Relaxed structures: P-3m1 MgO2H2(0001) on P-3m1 MgCl2(0001)

4 cells of MgO2H2(0001) on 3 of MgCl2(0001), with [2-1-10] along [1-100]; the film is strained by +0.3% and +0.3% in the plane and +0.1% along its normal. The learned potential PET-MAD placed the film on the substrate, for up to three pairs of terminations. DFT then relaxed up to 6 Å on each side of the interface, with the rest of the substrate held and the rest of the film rigid, and the same atoms of each slab alone.

The interface (24 Cl, 32 H, 28 Mg and 32 O atoms), relaxed in r2SCAN+rVV10:
116
Lattice="0 6.261 0 -5.4222 -3.1305 0 0 0 53.76" pbc="T T F"
Cl -1.811 1.04 6.7
Cl -3.618 4.17 6.7
Cl -0.004 4.17 6.7
Mg -3.621 -0.005 8.078
Mg -1.814 3.126 8.078
Mg -0.006 6.256 8.078
Cl -3.62 2.082 9.443
Cl -0.005 2.082 9.443
Cl -1.812 5.213 9.443
Cl -3.615 -2.087 12.536
Cl -1.807 1.044 12.536
Cl 0 4.174 12.536
Mg -3.615 0 13.902
Mg 0 0 13.902
Mg -1.807 3.131 13.902
Cl -1.807 -1.043 15.268
Cl -3.615 2.087 15.268
Cl 0 2.087 15.268
Cl -3.615 -2.087 18.381
Cl -1.807 1.044 18.381
Cl 0 4.174 18.381
Mg -3.615 0 19.747
Mg 0 0 19.747
Mg -1.807 3.131 19.747
Cl -1.807 -1.043 21.113
Cl -3.615 2.087 21.113
Cl 0 2.087 21.113
Cl -3.603 -2.08 24.175
Cl -1.799 1.049 24.175
Cl -5.411 1.052 24.175
Mg -3.598 0.01 25.545
Mg -5.411 3.131 25.543
Mg -1.802 3.141 25.544
Cl -5.413 -1.037 26.893
Cl -1.796 -1.036 26.927
Cl -3.603 2.095 26.927
H -5.339 -0.977 29.304
H -2.62 0.587 29.279
H -5.343 2.146 29.279
H -2.632 3.726 29.279
O -2.627 0.587 30.235
O -5.341 2.153 30.235
O -2.628 3.718 30.235
O -5.338 -0.977 30.258
Mg -3.531 -0.978 31.269
Mg -0.82 0.588 31.269
Mg -3.532 2.153 31.262
Mg -0.821 3.718 31.269
O -4.434 -2.546 32.308
O -1.724 -0.978 32.307
O -4.433 0.591 32.308
O -1.728 2.153 32.308
H -4.432 -2.551 33.269
H -1.725 -0.978 33.268
H -4.431 0.595 33.269
H -1.731 2.153 33.269
H -5.338 -0.978 33.887
H -2.628 0.587 33.887
H -5.341 2.152 33.887
H -2.628 3.717 33.887
O -5.34 -0.978 34.849
O -2.629 0.588 34.849
O -5.34 2.153 34.849
O -2.629 3.718 34.849
Mg -3.531 -0.978 35.885
Mg -0.82 0.588 35.885
Mg -3.531 2.153 35.885
Mg -0.82 3.718 35.885
O -4.435 -2.544 36.92
O -1.724 -0.979 36.92
O -4.435 0.587 36.92
O -1.724 2.152 36.92
H -4.435 -2.545 37.885
H -1.724 -0.98 37.885
H -4.435 0.585 37.885
H -1.724 2.151 37.885
H -5.339 -0.978 38.462
H -2.628 0.587 38.462
H -5.339 2.152 38.462
H -2.628 3.717 38.462
O -5.34 -0.978 39.427
O -2.629 0.588 39.427
O -5.34 2.153 39.427
O -2.629 3.718 39.427
Mg -3.531 -0.978 40.464
Mg -0.82 0.588 40.464
Mg -3.531 2.153 40.464
Mg -0.82 3.718 40.464
O -4.435 -2.544 41.498
O -1.724 -0.979 41.498
O -4.435 0.587 41.498
O -1.724 2.152 41.498
H -4.435 -2.545 42.463
H -1.724 -0.98 42.463
H -4.435 0.585 42.463
H -1.724 2.151 42.463
H -5.348 -0.98 43.089
H -2.637 0.585 43.089
H -5.348 2.15 43.089
H -2.637 3.715 43.089
O -5.343 -0.981 44.048
O -2.632 0.584 44.048
O -5.343 2.149 44.048
O -2.632 3.715 44.048
Mg -3.535 -0.98 45.09
Mg -0.824 0.586 45.09
Mg -3.535 2.151 45.09
Mg -0.824 3.716 45.09
O -4.439 -2.547 46.109
O -1.728 -0.981 46.109
O -4.439 0.584 46.109
O -1.728 2.149 46.109
H -4.432 -2.55 47.064
H -1.721 -0.985 47.064
H -4.432 0.581 47.064
H -1.721 2.146 47.064

The strained slab of P-3m1 MgO2H2(0001) alone (32 H, 16 Mg and 32 O atoms), relaxed in r2SCAN+rVV10:
80
Lattice="0 6.261 0 -5.4222 -3.1305 0 0 0 32" pbc="T T F"
H -5.336 -0.979 7.106
H -2.624 0.586 7.106
H -5.336 2.151 7.106
H -2.625 3.716 7.106
O -5.338 -0.977 8.062
O -2.627 0.588 8.062
O -5.338 2.153 8.062
O -2.627 3.719 8.062
Mg -3.531 -0.977 9.09
Mg -0.819 0.588 9.09
Mg -3.531 2.154 9.09
Mg -0.819 3.719 9.09
O -4.434 -2.542 10.13
O -1.723 -0.977 10.13
O -4.434 0.588 10.13
O -1.723 2.153 10.13
H -4.435 -2.542 11.091
H -1.724 -0.978 11.091
H -4.434 0.588 11.091
H -1.724 2.153 11.091
H -5.341 -0.977 11.714
H -2.629 0.587 11.714
H -5.34 2.153 11.714
H -2.63 3.718 11.714
O -5.342 -0.977 12.675
O -2.631 0.588 12.675
O -5.342 2.153 12.675
O -2.631 3.718 12.675
Mg -3.533 -0.978 13.712
Mg -0.822 0.588 13.712
Mg -3.533 2.153 13.712
Mg -0.822 3.718 13.712
O -4.437 -2.544 14.746
O -1.726 -0.979 14.746
O -4.437 0.587 14.746
O -1.726 2.152 14.746
H -4.437 -2.545 15.712
H -1.726 -0.98 15.712
H -4.437 0.586 15.712
H -1.726 2.151 15.712
H -5.341 -0.978 16.289
H -2.63 0.587 16.289
H -5.341 2.152 16.289
H -2.63 3.718 16.289
O -5.342 -0.977 17.254
O -2.631 0.588 17.254
O -5.342 2.153 17.254
O -2.631 3.718 17.254
Mg -3.533 -0.978 18.291
Mg -0.822 0.588 18.291
Mg -3.533 2.153 18.291
Mg -0.822 3.718 18.291
O -4.437 -2.544 19.325
O -1.726 -0.979 19.325
O -4.437 0.587 19.325
O -1.726 2.152 19.325
H -4.437 -2.545 20.29
H -1.726 -0.98 20.29
H -4.437 0.586 20.29
H -1.726 2.151 20.29
H -5.35 -0.98 20.916
H -2.639 0.585 20.916
H -5.35 2.15 20.916
H -2.639 3.716 20.916
O -5.345 -0.981 21.874
O -2.634 0.584 21.874
O -5.345 2.149 21.874
O -2.634 3.715 21.874
Mg -3.537 -0.98 22.917
Mg -0.826 0.586 22.917
Mg -3.537 2.151 22.917
Mg -0.826 3.716 22.917
O -4.441 -2.546 23.936
O -1.73 -0.981 23.936
O -4.441 0.584 23.936
O -1.73 2.149 23.936
H -4.434 -2.55 24.891
H -1.723 -0.985 24.891
H -4.434 0.581 24.891
H -1.723 2.146 24.891
